Relaxed surfaces of SrInSnH (P3m1)

Miller indices refer to the conventional cell with roughly a = 4.7 Å, c = 5.2 Å. A slab's termination, or an adsorbate's site, needn't be the most stable one. Unless it was free, the lattice is the bulk crystal's, which may come from another functional.

A (02-23) slab (8 H, 8 In, 8 Sn and 8 Sr atoms), relaxed in r2SCAN+rVV10 with the first 12 atoms held:
32
Lattice="4.6527 0 0 -2.3263 15.9267 0 0 0 25.3543" pbc="T T F"
In 0 15.008 10.833
H 0 4.27 10.973
Sn 0 0.626 11.095
Sr 2.326 12.55 11.635
In 2.326 8.574 12.144
H 0 13.762 12.285
Sn 0 10.118 12.407
Sr 0 6.116 12.947
In 0 2.14 13.456
H 2.326 7.328 13.597
Sn 2.326 3.684 13.719
Sr 0 15.608 14.259
Sr 0 0.276 7.929
In 2.326 12.035 7.98
H 2.326 1.565 8.126
Sn 0 13.629 8.255
Sr 0 9.78 9.121
In 0 5.541 9.428
Sn 2.326 7.13 9.596
H 2.326 10.926 9.681
Sr 2.326 3.124 10.264
H 0 0.858 14.886
In 0 11.592 14.931
Sn 2.326 13.124 15.035
Sr 2.326 9.076 15.521
H 0 10.116 16.094
In 2.326 5.204 16.253
Sn 0 6.727 16.39
Sr 0 2.725 16.798
In 2.326 14.871 17.267
H 2.326 3.691 17.378
Sn 2.326 0.39 17.736

A (11-21) slab (7 H, 7 In, 7 Sn and 7 Sr atoms), relaxed in r2SCAN+rVV10 with the first 12 atoms held:
28
Lattice="6.9665 0 0 2.3055 6.5739 0 0 0 29.3695" pbc="T T F"
Sr 7.718 5.472 11.945
H 2.525 3.437 12.066
In 3.95 4.447 12.85
Sn 6.103 2.681 13.18
Sr 2.305 1.634 14.067
H 6.385 6.173 14.189
In 5.503 0.609 14.972
Sn 2.996 5.417 15.302
Sr 6.164 4.37 16.19
H 0.972 2.335 16.311
In 2.396 3.345 17.095
Sn 4.55 1.579 17.424
H 4.167 4.725 8.003
Sr 2.368 6.382 8.151
In 5.788 5.684 8.465
Sn 7.681 3.486 8.599
Sr 3.929 2.754 9.727
H 5.701 0.644 10.093
In 7.164 1.803 10.776
Sn 4.604 6.506 11.041
Sr 0.733 0.576 18.137
H 5.33 4.783 18.454
In 6.26 6.111 19.435
Sn 1.694 4.509 19.839
H 6.622 1.699 20.123
Sr 4.727 3.058 20.245
In 1.017 2.146 21.367
Sn 4.031 5.973 21.469

A (11-24) slab (10 H, 10 In, 10 Sn and 10 Sr atoms), relaxed in r2SCAN+rVV10 with the first 14 atoms held:
40
Lattice="8.0586 0 0 0 10.6524 0 0 0 26.4647" pbc="T T F"
Sn 1.343 10.088 11.208
In 2.686 7.663 11.636
Sr 0 2.523 11.971
H 2.686 2.668 12.229
Sn 5.372 8.056 12.34
In 6.716 5.631 12.769
Sr 4.029 0.491 13.103
H 6.716 0.635 13.362
Sn 1.343 6.024 13.473
In 2.686 3.599 13.901
Sr 0 9.112 14.235
H 2.686 9.256 14.494
Sn 5.372 3.991 14.605
In 6.716 1.567 15.034
H 2.758 0.028 7.749
Sn 3.044 5.694 7.873
H 1.986 7.139 8.525
Sr 3.973 8.829 8.737
In 6.506 3.744 8.791
Sn 1.345 3.711 8.887
H 6.497 8.547 8.894
In 2.556 1.175 9.17
Sr 7.996 6.664 9.82
Sn 5.287 1.487 10.072
In 6.741 9.766 10.399
H 6.604 4.782 10.849
Sr 4.068 4.437 11.076
Sr 4.021 7.152 15.357
H 6.663 7.273 15.624
Sn 1.407 1.958 15.723
In 2.557 10.073 16.273
Sr 0.141 5.105 16.666
H 2.904 5.329 16.826
Sn 5.26 10.504 16.89
In 6.46 7.911 17.516
Sr 4.365 3.225 17.561
H 6.852 3.282 18.114
Sn 1.261 8.413 18.233
Sr 7.895 0.909 18.342
In 3.281 6.242 18.707

A (03-32) slab (9 H, 9 In, 9 Sn and 9 Sr atoms), relaxed in r2SCAN+rVV10 with the first 16 atoms held:
36
Lattice="4.6527 0 0 0 17.5187 0 0 0 25.9572" pbc="T T F"
Sn 0 16.828 10.907
H 2.326 13.795 10.965
Sr 2.326 1.853 11.102
In 0 4.433 11.278
Sn 2.326 5.766 12.1
H 0 2.734 12.158
Sr 0 8.31 12.294
In 2.326 10.89 12.47
Sn 0 12.224 13.292
H 2.326 9.191 13.351
Sr 2.326 14.768 13.487
In 0 17.348 13.663
Sn 2.326 1.162 14.485
H 0 15.648 14.543
Sr 0 3.706 14.679
In 2.326 6.286 14.855
In 2.326 3.072 8.016
Sn 0 4.541 8.292
H 2.326 1.379 8.629
In 0 9.342 8.681
Sr 2.326 6.932 9.008
Sn 2.326 10.643 9.568
H 0 7.728 9.914
In 2.326 15.58 9.956
Sr 0 13.14 10.113
H 2.326 4.447 15.579
Sr 2.326 9.939 15.803
Sn 0 7.299 16.21
In 0 12.537 16.234
H 0 10.71 16.651
Sn 2.326 13.925 16.88
Sr 0 16.485 16.939
In 2.326 1.534 17.408
H 2.326 17.22 17.834
Sr 2.326 5.181 17.919
Sn 0 2.829 18.269

A (11-22) slab (7 H, 7 In, 7 Sn and 7 Sr atoms), relaxed in r2SCAN+rVV10 with the first 10 atoms held:
28
Lattice="6.9665 0 0 0 8.0586 0 0 0 27.6051" pbc="T T F"
In 5.503 5.372 12.441
Sr 2.305 4.029 12.697
H 2.525 1.343 12.894
Sn 6.103 2.686 12.979
In 3.95 1.343 14.173
Sr 0.751 0 14.428
H 0.972 5.372 14.626
Sn 4.55 6.716 14.711
In 2.396 5.372 15.904
Sr 6.164 4.029 16.159
H 6.525 5.122 8.2
Sn 2.146 2.4 9.126
In 1.135 4.974 9.18
Sr 5.049 3.689 9.468
H 5.399 1.285 9.654
In 0.076 1.293 10.619
Sr 3.792 0.094 11.075
H 4.093 5.417 11.11
Sn 0.774 6.732 11.33
H 6.412 1.386 16.434
Sn 2.945 2.675 16.425
In 0.813 1.487 17.838
Sr 4.69 0.082 17.87
Sn 1.441 6.821 18.221
In 6.397 5.24 19.332
Sr 2.998 4.092 19.432
H 4.82 6.197 19.661
Sn 6.175 2.592 19.937

A (11-23) slab (8 H, 8 In, 8 Sn and 8 Sr atoms), relaxed in r2SCAN+rVV10 with the first 12 atoms held:
32
Lattice="8.0586 0 0 4.0293 8.6943 0 0 0 26.2611" pbc="T T F"
Sn 5.372 8.625 11.27
Sr 8.059 3.092 11.624
H 2.686 3.268 11.862
In 6.716 6.277 12.011
Sn 9.402 6.758 12.658
Sr 4.029 1.224 13.012
H 6.716 1.401 13.249
In 2.686 4.41 13.398
Sn 5.372 4.89 14.045
Sr 4.029 8.051 14.399
H 6.716 8.228 14.637
In 6.716 2.542 14.786
H 6.784 8.325 7.791
Sn 9.673 3.721 8.119
In 7.213 2.654 8.209
In 2.473 1.1 8.886
Sr 8.208 6.714 9.011
H 10.669 6.845 9.243
Sn 5.159 1.732 9.804
Sr 3.935 4.932 10.329
H 6.649 5.158 10.399
In 10.787 8.207 10.567
Sn 1.414 3.035 15.425
Sr 7.879 6.068 16.082
In 2.539 0.581 16.244
Sn 5.214 1.058 16.833
Sr 4.413 4.379 17.142
H 6.826 4.265 17.586
In 10.819 7.586 17.596
H 9.862 6.033 17.852
Sr 7.957 2.191 18.109
Sn 5.428 7.555 18.233

A (22-41) slab (10 H, 10 In, 10 Sn and 10 Sr atoms), relaxed in r2SCAN+rVV10 with the first 16 atoms held:
40
Lattice="8.0586 0 0 4.0293 10.6279 0 0 0 26.2748" pbc="T T F"
Sr 4.029 4.549 11.105
H 6.716 4.838 11.17
In 6.716 6.706 11.589
Sn 9.402 7.492 11.765
Sr 4.029 9.609 12.24
H 6.716 9.898 12.305
In 2.686 1.137 12.724
Sn 5.372 1.924 12.9
Sr 8.059 4.04 13.375
H 2.686 4.329 13.44
In 2.686 6.197 13.859
Sn 5.372 6.983 14.035
Sr 8.059 9.099 14.51
H 10.745 9.388 14.575
In 6.716 0.628 14.993
Sn 1.343 1.414 15.17
H 1.688 1.554 7.05
Sn 5.619 2.521 7.818
Sr 4.018 10.528 8.092
In 2.951 2.075 8.274
Sr 7.99 5.114 9.011
H 2.405 5.528 9.026
In 10.652 7.442 9.013
Sn 5.486 7.803 9.316
Sr 8.156 9.881 10.039
H 10.747 10.443 10.199
In 6.576 1.799 10.39
Sn 1.326 2.343 10.589
Sr 4.123 3.486 15.365
H 6.86 3.913 15.533
In 6.531 5.669 16.362
Sn 9.325 6.461 16.44
Sr 3.95 8.607 16.648
In 2.843 0.235 17.249
Sr 8.07 3.014 17.6
Sn 5.521 0.859 17.806
H 5.901 9.495 17.986
In 2.705 4.919 18.26
Sn 5.286 4.02 18.67
H 1.541 3.885 19.214

A (21-31) slab (16 H, 16 In, 16 Sn and 16 Sr atoms), relaxed in r2SCAN+rVV10 with the first 24 atoms held:
64
Lattice="9.5826 0 0 1.1658 13.8841 0 0 0 27.0897" pbc="T T F"
Sr 9.582 1.56 11.513
Sr 10.165 8.502 11.513
Sn 3.89 0.54 11.876
Sn 4.473 7.482 11.876
H 8.066 6.898 12.084
H 8.649 13.84 12.084
In 9.102 5.381 12.623
In 9.685 12.323 12.623
Sr 3.388 4.393 12.974
Sr 3.971 11.336 12.974
Sn 7.279 3.373 13.337
Sn 7.862 10.315 13.337
H 1.289 2.789 13.545
H 1.872 9.731 13.545
In 2.325 1.273 14.084
In 2.908 8.215 14.084
Sr 6.194 0.285 14.436
Sr 6.777 7.227 14.436
Sn 1.085 6.207 14.798
Sn 1.668 13.149 14.798
H 4.678 5.623 15.006
H 5.261 12.565 15.006
In 5.713 4.107 15.545
In 6.296 11.049 15.545
H 8.478 12.199 8.121
Sn 6.664 1.86 8.395
Sn 7.386 8.554 8.538
In 9.204 10.624 8.721
In 8.731 3.527 8.793
Sr 3.36 2.859 9
Sr 4.03 9.799 8.976
H 2.25 8.11 9.142
H 1.54 1.198 9.246
In 3.214 6.471 9.304
In 3.692 13.434 9.359
Sr 7.128 12.742 10.099
Sr 6.569 5.757 10.206
Sn 1.061 4.79 10.363
Sn 1.706 11.598 10.446
H 4.676 4.018 10.783
H 5.315 10.966 10.768
In 5.888 2.464 11.111
In 6.511 9.366 11.109
Sr 9.451 3.163 15.633
Sr 10.06 9.936 15.707
H 7.247 1.42 16.317
Sn 4.357 9.201 16.349
Sn 3.581 2.334 16.352
H 8.097 8.285 16.432
In 8.548 0.201 17.148
Sr 3.424 6.162 17.246
In 9.283 6.764 17.182
Sr 3.973 12.878 17.166
Sn 7.107 5.024 18.006
Sn 7.656 12.121 18.013
H 6.253 13.353 18.139
Sr 5.957 1.81 18.427
In 1.92 3.309 18.393
In 2.574 9.915 18.448
Sr 6.952 8.792 18.522
H 2.686 4.781 19.109
H 3.31 11.453 19.123
Sn 8.938 2.609 19.158
Sn 10.177 8.354 19.43

A (12-31) slab (8 H, 8 In, 8 Sn and 8 Sr atoms), relaxed in r2SCAN+rVV10 with the first 14 atoms held:
32
Lattice="6.9665 0 0 0.8018 9.549 0 0 0 26.1678" pbc="T T F"
Sr 6.214 6.279 10.758
Sn 5.351 0.18 10.882
H 4.881 3.964 11.162
In 2.446 5.944 12.084
Sr 2.355 9.419 12.219
Sn 1.492 3.32 12.344
H 1.022 7.103 12.623
In 5.553 9.084 13.545
Sr 4.66 3.01 13.681
Sn 4.6 6.459 13.805
H 3.327 0.694 14.084
In 0.892 2.674 15.006
Sr 0.801 6.149 15.142
Sn 6.905 0.05 15.266
H 0.658 7.321 6.684
Sn 6.478 3.455 7.707
In 0.892 5.853 7.747
Sr 0.11 0.009 8.055
In 4.204 9.294 8.815
Sr 3.132 3.212 9.319
Sn 2.979 6.745 9.406
H 1.952 0.856 9.609
In 6.382 2.819 10.495
H 6.169 3.541 15.528
Sr 3.812 9.367 16.49
In 4.362 5.729 16.632
Sn 2.311 3.672 17.38
H 3.618 7.214 17.454
Sr 5.831 2.525 17.744
In 7.192 8.415 17.849
H 4.897 0.034 18.296
Sn 6.882 5.606 18.491

A (01-12) slab (7 H, 7 In, 7 Sn and 7 Sr atoms), relaxed in r2SCAN+rVV10 with the first 12 atoms held:
28
Lattice="4.6527 0 0 0 9.5826 0 0 0 29.5789" pbc="T T F"
Sr 0 6.777 12.06
H 2.326 8.066 12.538
In 0 2.908 13.109
Sn 2.326 4.473 13.158
Sr 2.326 0.583 14.241
H 0 1.872 14.718
In 2.326 6.296 15.289
Sn 0 7.862 15.338
Sr 0 3.971 16.421
H 2.326 5.261 16.899
In 0 0.102 17.469
Sn 2.326 1.668 17.518
Sr 0 0.271 7.979
H 2.326 1.543 7.985
In 0 5.663 8.548
Sn 2.326 7.298 8.497
Sr 2.326 3.443 9.833
H 0 4.795 10.349
In 2.326 9.013 10.862
Sn 0 1.045 11.078
Sr 2.326 7.32 18.568
H 0 8.637 19.075
Sn 0 5.01 19.682
In 2.326 3.487 19.792
Sr 0 1.142 20.724
H 2.326 2.213 21.174
In 0 7.044 21.632
Sn 2.326 8.541 21.941

A (01-12) slab (7 H, 7 In, 7 Sn and 7 Sr atoms), relaxed in r2SCAN+rVV10 with the first 12 atoms held:
28
Lattice="4.6527 0 0 0 9.5826 0 0 0 29.5789" pbc="T T F"
Sr 0 6.777 12.06
H 2.326 8.066 12.538
In 0 2.908 13.109
Sn 2.326 4.473 13.158
Sr 2.326 0.583 14.241
H 0 1.872 14.718
In 2.326 6.296 15.289
Sn 0 7.862 15.338
Sr 0 3.971 16.421
H 2.326 5.261 16.899
In 0 0.102 17.469
Sn 2.326 1.668 17.518
Sr 0 0.284 7.967
H 2.326 1.563 7.974
In 0 5.668 8.531
Sn 2.326 7.306 8.499
Sr 2.326 3.466 9.82
H 0 4.819 10.35
In 2.326 9.016 10.86
Sn 0 1.05 11.072
Sr 2.326 7.31 18.565
H 0 8.614 19.06
Sn 0 4.973 19.712
In 2.326 3.449 19.834
Sr 0 1.069 20.722
H 2.326 2.138 21.192
In 0 6.968 21.723
Sn 2.326 8.442 21.937

A (02-21) slab (7 H, 7 In, 7 Sn and 7 Sr atoms), relaxed in r2SCAN+rVV10 with the first 10 atoms held:
28
Lattice="4.6527 0 0 -2.3263 11.1254 0 0 0 28.0937" pbc="T T F"
H 0 2.221 12.149
Sn 2.326 5.243 12.416
Sr 0 7.751 12.882
In 2.326 10.297 13.334
H 2.326 8.513 14.027
Sn 2.326 0.41 14.294
Sr 0 2.918 14.76
In 2.326 5.464 15.212
H 2.326 3.68 15.905
Sn 0 6.702 16.172
In 2.329 2.946 8.15
Sn 0.002 4.435 8.362
H 2.329 1.231 8.665
In 0 9.087 9.445
Sr 2.327 6.69 9.453
H 0.001 7.316 10.445
Sn 2.327 10.259 10.443
Sr 2.326 1.461 11.191
In 0 4.048 11.304
Sr 2.327 9.254 16.625
In 2.326 0.826 17.056
H 0 9.988 17.583
Sr 2.326 4.294 18.411
Sn 0 1.646 18.501
In 0 6.803 19.096
H 0 4.957 19.385
Sn 2.326 8.044 20.027
Sr 0 10.419 19.954

A (21-33) slab (10 H, 10 In, 10 Sn and 10 Sr atoms), relaxed in r2SCAN+rVV10 with the first 16 atoms held:
40
Lattice="6.9665 0 0 -1.5537 12.2113 0 0 0 27.8626" pbc="T T F"
Sr 2.305 4.725 11.694
Sn 6.103 3.436 12.164
H 2.525 2.094 12.271
In 3.95 10.252 12.393
Sr 0.751 8.959 12.837
Sn 4.55 7.67 13.307
H 0.972 6.328 13.413
In 3.95 2.275 13.536
Sr 0.751 0.982 13.979
Sn 2.996 11.904 14.449
H -0.582 10.562 14.556
In 2.396 6.509 14.678
Sr 6.164 5.216 15.122
Sn 2.996 3.927 15.592
H 6.385 2.585 15.698
In 0.842 10.743 15.821
H 4.99 9.261 8.175
H 5.141 1.406 9.052
In -0.425 9.264 9.211
Sn 0.589 6.685 9.408
Sr 3.45 8.181 9.694
In 6.731 1.793 9.949
H 3.856 5.858 10.19
Sr 3.738 0.41 10.781
Sn -0.878 11.469 10.936
H 2.473 10.077 11.088
In 5.497 5.992 11.173
Sr 4.679 9.256 16.167
Sn 1.311 8.126 16.669
H 4.843 6.81 16.796
In 0.806 2.938 17.073
Sr 4.75 1.589 17.436
Sn 1.498 0.321 17.871
In -0.72 6.907 18.267
Sr 3.051 5.773 18.416
In 4.867 11.071 19.091
Sn -0.4 4.279 19.246
H 3.297 12.066 19.349
Sr 1.471 9.967 19.435
Sn 4.622 8.534 20.008
